Relaxed surfaces of RuVTe3 (P21/m)

Miller indices refer to the conventional cell with roughly a = 7.8 Å, b = 3.5 Å, c = 10.3 Å, beta = 115.0°. A slab's termination, or an adsorbate's site, needn't be the most stable one. Unless it was free, the lattice is the bulk crystal's, which may come from another functional.

A (100) slab (4 Ru, 12 Te and 4 V atoms), relaxed in r2SCAN+rVV10:
20
Lattice="3.4789 0 0 0 10.3681 0 0 0 26.2311" pbc="T T F"
Te 2.609 2.342 7.246
Te 2.609 6.209 8.003
Te 0.87 9.703 8.243
V 0.87 1.932 9.21
Ru 2.609 3.956 9.296
Ru 0.87 6.425 9.873
V 2.609 8.455 9.962
Te 2.609 0.689 10.946
Te 0.87 4.174 11.166
Te 0.87 8.037 11.915
Te 2.609 5.636 14.316
Te 2.609 9.498 15.065
Te 0.87 2.615 15.285
V 0.87 5.217 16.269
Ru 2.609 7.248 16.359
Ru 0.87 9.717 16.935
V 2.609 1.373 17.021
Te 2.609 3.97 17.988
Te 0.87 7.464 18.228
Te 0.87 0.963 18.985
